Relaxed structures: Fr2AsCl5

In Fr2AsCl5, one Cl atom in 20 (site 2 of 2) was replaced by S, Br or Te. All runs used one cell of 32 atoms, in which the atoms and the lattice relaxed.

Fr2AsCl5 (I4mm), relaxed in HSE06 (our DFT code):
{"group": "I4mm", "cell": {"a": 7.967, "c": 9.654}, "sites": [["As", "2a", 0, 0, 0.7579], ["Cl", "2a", 0, 0, 0.9861], ["Cl", "8c", 0.2212, 0.2212, 0.7503], ["Fr", "4b", 0, 0.5, 0.0001]]}

Fr2AsCl5 (I4mm), relaxed in r2SCANh (our DFT code):
{"group": "I4mm", "cell": {"a": 7.853, "c": 9.544}, "sites": [["As", "2a", 0, 0, 0.7574], ["Cl", "2a", 0, 0, 0.9881], ["Cl", "8c", 0.2249, 0.2249, 0.75], ["Fr", "4b", 0, 0.5, 0.4998]]}

S substituting for Cl (site 2 of 2) in Fr2AsCl5 (I4mm), 1 in 20, spin-polarized, relaxed in HSE06 (VASP):
32
Lattice="-7.9254 -7.9254 0 7.9328 -7.9328 -0.0095 -0.0096 7.9349 9.6507" pbc="T T T"
Fr 0.028 -11.867 0.015
Fr 3.942 -7.953 0.015
Cl -0.014 0.014 0.036
Cl -2.191 -10.143 2.402
Cl 2.212 -10.138 2.406
Cl -5.71 -5.733 2.41
Cl -2.203 -5.722 2.379
Cl 2.218 -5.735 2.402
Cl 5.724 -5.724 2.412
Cl -2.192 -2.215 2.41
Cl 2.209 -2.209 2.385
As -3.946 -3.979 2.473
As 3.981 -3.981 2.469
Cl -3.941 -3.984 4.677
Cl 3.969 -3.969 4.674
Fr 0.025 -11.861 4.818
Fr 3.936 -7.951 4.818
Fr 0.039 -3.948 4.786
Fr 3.948 -0.039 4.786
S -1.668 -6.258 7.099
Cl -6.252 -1.673 7.103
Cl -1.758 -1.763 7.232
Cl 1.763 -1.763 7.237
Cl -1.759 1.759 7.23
Cl 1.763 1.758 7.232
Cl 1.724 -6.199 7.313
Cl 6.199 -1.724 7.313
As -0.003 0.003 7.299
As -0.185 -7.741 7.479
Cl -0.004 0.004 9.5
Fr -3.988 -0.03 9.627
Fr 0.03 3.988 9.627

S substituting for Cl (site 2 of 2) in Fr2AsCl5 (I4mm), 1 in 20, spin-polarized, relaxed in PBEsol (our DFT code):
32
Lattice="-7.7382 -7.7382 0 7.7385 -7.7385 -0.0075 -0.0047 7.7429 9.467" pbc="T T T"
Fr 0.01 -11.597 -0.005
Fr 3.859 -7.748 -0.005
Cl 0 0 0.101
Cl -2.108 -9.858 2.342
Cl 2.119 -9.858 2.346
Cl -2.111 -5.628 2.328
Cl 2.12 -5.63 2.342
Cl 5.626 -5.626 2.348
Cl 2.119 -2.119 2.331
Cl -5.617 -5.629 2.351
As -3.859 -3.88 2.446
As 3.879 -3.879 2.438
Cl -2.11 -2.121 2.351
Fr 0.008 -11.589 4.711
Fr 3.851 -7.746 4.711
Cl -3.857 -3.882 4.67
Fr 0.027 -3.86 4.687
Cl 3.872 -3.872 4.663
Fr 3.86 -0.027 4.687
S -1.675 -6.063 6.964
Cl -6.065 -1.673 6.959
Cl 1.73 -6.014 7.144
Cl -1.752 -1.763 7.08
Cl 1.76 -1.76 7.088
Cl 6.014 -1.73 7.144
Cl -1.755 1.755 7.083
Cl 1.763 1.752 7.08
As 0.001 -0.001 7.177
As -0.18 -7.558 7.334
Fr -3.883 -0.023 9.437
Cl -0.002 0.002 9.398
Fr 0.023 3.883 9.437

S substituting for Cl (site 2 of 2) in Fr2AsCl5 (I4mm), 1 in 20, spin-polarized, relaxed in r2SCAN (our DFT code):
32
Lattice="-7.8516 -7.8516 0 7.8451 -7.8451 -0.0097 -0.0027 7.8543 9.6265" pbc="T T T"
Fr 0.017 -11.75 0.014
Fr 3.899 -7.869 0.014
Cl -0.012 0.012 0.053
Cl -2.152 -10.011 2.386
Cl 2.153 -10.005 2.399
Cl -5.686 -5.705 2.399
Cl -2.152 -5.7 2.372
Cl 2.16 -5.7 2.386
Cl 5.692 -5.692 2.396
Cl -2.147 -2.166 2.399
Cl 2.155 -2.155 2.372
As -3.909 -3.942 2.484
As 3.936 -3.936 2.473
Cl -3.906 -3.946 4.699
Cl 3.924 -3.924 4.69
Fr 0.008 -11.747 4.803
Fr 3.896 -7.859 4.803
Fr 0.036 -3.902 4.765
Fr 3.902 -0.036 4.765
S -1.69 -6.161 7.094
Cl -6.153 -1.699 7.091
Cl -1.764 -1.779 7.206
Cl 1.775 -1.775 7.215
Cl -1.766 1.766 7.208
Cl 1.779 1.764 7.206
Cl 1.732 -6.1 7.267
Cl 6.1 -1.732 7.267
As 0.001 -0.001 7.295
As -0.207 -7.645 7.456
Cl -0.003 0.003 9.508
Fr -3.947 -0.03 9.595
Fr 0.03 3.947 9.595

S substituting for Cl (site 2 of 2) in Fr2AsCl5 (I4mm), 1 in 20, spin-polarized, relaxed in r2SCANh (our DFT code):
32
Lattice="-7.8506 -7.8506 0 7.8471 -7.8471 -0.0082 -0.0033 7.8539 9.5901" pbc="T T T"
Fr 0.018 -11.75 0.015
Fr 3.9 -7.869 0.015
Cl -0.01 0.01 0.049
Cl -2.154 -10.018 2.384
Cl 2.159 -10.01 2.393
Cl -5.68 -5.7 2.393
Cl -2.157 -5.694 2.368
Cl 2.167 -5.697 2.384
Cl 5.688 -5.688 2.394
Cl -2.151 -2.17 2.393
Cl 2.161 -2.161 2.369
As -3.909 -3.941 2.459
As 3.938 -3.938 2.451
Cl -3.906 -3.945 4.664
Cl 3.927 -3.927 4.658
Fr 0.012 -11.748 4.788
Fr 3.897 -7.863 4.788
Fr 0.037 -3.905 4.753
Fr 3.905 -0.037 4.753
S -1.68 -6.17 7.065
Cl -6.163 -1.687 7.068
Cl -1.76 -1.772 7.184
Cl 1.771 -1.771 7.192
Cl -1.763 1.763 7.186
Cl 1.772 1.76 7.184
Cl 1.728 -6.113 7.251
Cl 6.113 -1.728 7.251
As 0 0 7.252
As -0.2 -7.651 7.43
Cl -0.003 0.003 9.455
Fr -3.945 -0.031 9.566
Fr 0.031 3.945 9.566

Br substituting for Cl (site 2 of 2) in Fr2AsCl5 (I4mm), 1 in 20, relaxed in HSE06 (our DFT code):
32
Lattice="-8.0199 -8.0199 0 7.9536 -7.9536 0.0236 0.0475 7.9724 9.6756" pbc="T T T"
Fr 0.002 -11.94 0.043
Fr -4.022 -8.013 0.007
Fr 3.92 -8.022 0.043
Fr -0.007 -3.998 0.007
Cl -2.265 -10.253 2.425
Cl -5.768 -5.785 2.43
Cl -2.247 -5.772 2.425
Cl 2.233 -5.755 2.425
Cl 5.746 -5.746 2.443
Cl -2.235 -2.252 2.43
Cl 2.228 -2.228 2.398
Cl 2.176 -10.196 2.474
As -4.001 -4.019 2.508
As 3.999 -3.999 2.497
Cl -4.001 -4.019 4.707
Cl 3.983 -3.983 4.701
Fr 0.029 -3.97 4.824
Fr -3.981 -0.023 4.84
Fr 3.97 -0.029 4.824
Fr 0.023 3.981 4.84
Cl -6.221 -1.799 7.245
Cl 1.754 -6.248 7.289
Br -1.903 -6.117 7.295
Cl -1.754 -1.765 7.262
Cl 1.772 -1.772 7.264
Cl 6.248 -1.754 7.289
As 0.004 -0.004 7.339
Cl -1.753 1.753 7.263
Cl 1.765 1.754 7.262
As -0.013 -8.006 7.382
Cl 0.007 -0.007 9.544
Cl -0.002 -8.018 9.584

Br substituting for Cl (site 2 of 2) in Fr2AsCl5 (I4mm), 1 in 20, relaxed in PBEsol (our DFT code):
32
Lattice="-7.7934 -7.7934 0 7.7388 -7.7388 0.0131 0.0352 7.7582 9.4436" pbc="T T T"
Fr -0.007 -11.621 0.022
Fr 3.828 -7.787 0.022
Cl 2.124 -2.124 2.325
Cl -2.157 -9.915 2.353
Cl 2.083 -9.877 2.387
Cl -5.65 -5.659 2.351
Cl -2.141 -5.652 2.354
Cl 2.121 -5.637 2.353
Cl 5.636 -5.636 2.358
As -3.893 -3.9 2.45
As 3.885 -3.885 2.44
Cl -2.134 -2.144 2.351
Fr 3.867 -7.756 4.724
Cl -3.892 -3.901 4.667
Fr 0.018 -3.86 4.689
Cl 3.874 -3.874 4.661
Fr 7.756 -3.867 4.724
Fr 3.86 -0.018 4.689
Cl 1.744 -6.024 7.089
Br -1.889 -5.905 7.089
Cl -6.007 -1.786 7.066
Cl -1.748 -1.765 7.074
Cl 1.763 -1.763 7.077
Cl 6.024 -1.744 7.089
Cl -1.749 1.749 7.073
Cl 1.765 1.748 7.074
As -0.014 -7.779 7.196
As 0.006 -0.006 7.168
Cl -0.006 -7.788 9.417
Fr -3.866 -0.024 9.432
Cl 0.004 -0.004 9.391
Fr 0.024 3.866 9.432

Br substituting for Cl (site 2 of 2) in Fr2AsCl5 (I4mm), 1 in 20, relaxed in r2SCANh (our DFT code):
32
Lattice="-7.9024 -7.9024 0 7.8398 -7.8398 0.0169 0.0416 7.8608 9.5649" pbc="T T T"
Fr -0.002 -11.771 0.037
Fr 3.869 -7.9 0.037
Cl -2.203 -10.068 2.395
Cl 2.119 -10.022 2.438
Cl -5.711 -5.724 2.396
Cl -2.188 -5.715 2.395
Cl 2.166 -5.699 2.395
Cl 5.696 -5.696 2.402
Cl -2.178 -2.191 2.396
Cl 2.166 -2.166 2.367
As -3.945 -3.957 2.474
As 3.941 -3.941 2.458
Cl -3.946 -3.956 4.673
Cl 3.925 -3.925 4.661
Fr 0.022 -3.911 4.763
Fr -3.923 -0.02 4.782
Fr 3.911 -0.022 4.763
Fr 0.02 3.923 4.782
Cl 1.752 -6.123 7.197
Br -1.905 -5.998 7.203
Cl -6.102 -1.8 7.163
Cl -1.758 -1.772 7.178
Cl 1.773 -1.773 7.178
Cl 6.123 -1.752 7.197
As 0.004 -0.004 7.247
Cl -1.758 1.758 7.178
Cl 1.772 1.758 7.178
As -0.012 -7.89 7.28
Cl -0.008 -7.894 9.481
Cl 0.004 -0.004 9.451
Fr -3.919 -0.032 9.567
Fr 0.032 3.919 9.567

Te substituting for Cl (site 2 of 2) in Fr2AsCl5 (I4mm), 1 in 20, spin-polarized, relaxed in HSE06 (VASP):
32
Lattice="-7.9732 -7.9732 0 7.8929 -7.8929 0.0511 0.0717 7.9016 9.7986" pbc="T T T"
Fr 0.063 -11.772 0.237
Fr 3.799 -8.037 0.237
Cl -5.723 -5.771 2.445
Cl -2.244 -5.729 2.382
Cl -2.203 -2.25 2.445
Cl 2.2 -2.2 2.383
Cl -2.229 -10.199 2.504
Cl 2.226 -5.744 2.504
As -3.948 -4.026 2.513
Cl 2.125 -10.098 2.597
Cl 5.717 -5.717 2.571
As 4.013 -4.013 2.556
Cl -3.938 -4.036 4.708
Fr 0.096 -3.839 4.727
Fr 3.839 -0.096 4.727
Cl 3.941 -3.941 4.761
Fr -7.854 -3.932 5.035
Fr -4.041 -0.119 5.035
Cl -1.692 1.692 7.336
Te -1.976 -5.997 7.381
Cl 1.538 -5.999 7.42
Cl -5.93 -2.043 7.372
Cl -1.648 -1.866 7.364
Cl 1.827 -1.827 7.403
Cl 5.999 -1.538 7.42
As 0.08 -0.08 7.436
Cl 1.866 1.648 7.364
As -0.12 -7.853 7.534
Cl 0.043 -0.043 9.642
Cl 0.018 -7.991 9.746
Fr -4.003 -0.158 9.695
Fr 0.158 4.003 9.695

Te substituting for Cl (site 2 of 2) in Fr2AsCl5 (I4mm), 1 in 20, spin-polarized, relaxed in PBEsol (our DFT code):
32
Lattice="-7.7488 -7.7488 0 7.6793 -7.6793 0.0448 0.0619 7.6868 9.6397" pbc="T T T"
Fr 0.051 -11.477 0.196
Fr 3.729 -7.8 0.196
Cl -2.131 -5.618 2.344
Cl 2.114 -2.114 2.317
Cl -2.123 -9.858 2.434
Cl -5.621 -5.64 2.404
Cl 2.109 -5.625 2.434
Cl -2.109 -2.128 2.404
Cl 2.031 -9.78 2.534
Cl 5.617 -5.617 2.511
As -3.856 -3.892 2.491
As 3.895 -3.895 2.512
Cl -3.843 -3.906 4.706
Fr 0.081 -3.762 4.652
Cl 3.83 -3.83 4.738
Fr 3.762 -0.081 4.652
Fr -7.669 -3.84 4.914
Fr -3.909 -0.08 4.914
Cl -5.793 -1.956 7.225
Cl -1.648 -1.869 7.232
Cl 1.869 1.648 7.232
Cl -1.686 1.686 7.207
Te -1.976 -5.773 7.26
Cl 1.573 -5.812 7.279
Cl 1.823 -1.823 7.264
Cl 5.812 -1.573 7.279
As 0.084 -0.084 7.331
As -0.099 -7.649 7.423
Fr -3.88 -0.109 9.54
Fr 0.109 3.88 9.54
Cl -7.641 -0.107 9.615
Cl 0.043 -0.043 9.557

Te substituting for Cl (site 2 of 2) in Fr2AsCl5 (I4mm), 1 in 20, spin-polarized, relaxed in r2SCAN (our DFT code):
32
Lattice="-7.8898 -7.8898 0 7.7912 -7.7912 0.0534 0.0818 7.8079 9.7886" pbc="T T T"
Fr 0.048 -11.653 0.223
Fr 3.763 -7.938 0.223
Cl -5.702 -5.729 2.447
Cl -2.192 -5.698 2.391
Cl -2.161 -2.188 2.447
Cl 2.153 -2.153 2.358
Cl -2.193 -10.047 2.483
Cl 2.158 -5.697 2.483
As -3.919 -3.97 2.526
As 3.96 -3.96 2.549
Cl 2.054 -9.943 2.598
Cl 5.686 -5.686 2.557
Cl -3.911 -3.978 4.732
Fr 0.085 -3.807 4.729
Fr 3.807 -0.085 4.729
Cl 3.891 -3.891 4.766
Fr -7.797 -3.912 5.01
Fr -3.977 -0.093 5.01
Cl -1.699 1.699 7.325
Te -2.003 -5.887 7.385
Cl 1.572 -5.92 7.408
Cl -5.846 -2.043 7.36
Cl -1.66 -1.886 7.356
Cl 1.841 -1.841 7.391
Cl 5.92 -1.572 7.408
As 0.087 -0.087 7.44
Cl 1.886 1.66 7.356
As -0.126 -7.764 7.54
Cl -7.775 -0.114 9.715
Fr -3.939 -0.129 9.692
Cl 0.045 -0.045 9.659
Fr 0.129 3.939 9.692

Te substituting for Cl (site 2 of 2) in Fr2AsCl5 (I4mm), 1 in 20, spin-polarized, relaxed in r2SCANh (our DFT code):
32
Lattice="-7.8926 -7.8926 0 7.7984 -7.7984 0.0522 0.0791 7.8135 9.7499" pbc="T T T"
Fr 0.052 -11.651 0.227
Fr 3.759 -7.945 0.227
Cl -5.695 -5.73 2.436
Cl -2.198 -5.695 2.38
Cl -2.162 -2.197 2.436
Cl 2.153 -2.153 2.353
Cl -2.193 -10.06 2.481
Cl 2.167 -5.7 2.481
As -3.916 -3.977 2.501
As 3.964 -3.964 2.535
Cl 2.061 -9.954 2.59
Cl 5.681 -5.681 2.551
Cl -3.91 -3.982 4.696
Cl 3.894 -3.894 4.742
Fr 0.09 -3.803 4.709
Fr 3.803 -0.09 4.709
Fr -7.788 -3.908 4.996
Fr -3.984 -0.104 4.996
Cl -5.846 -2.047 7.335
Cl -1.656 -1.877 7.329
Cl -1.693 1.693 7.299
Cl 1.877 1.656 7.329
Te -1.993 -5.9 7.355
Cl 1.562 -5.923 7.382
Cl 1.832 -1.832 7.363
Cl 5.923 -1.562 7.382
As 0.083 -0.083 7.404
As -0.127 -7.765 7.502
Cl 0.044 -0.044 9.612
Cl -7.78 -0.113 9.667
Fr -3.947 -0.139 9.654
Fr 0.139 3.947 9.654
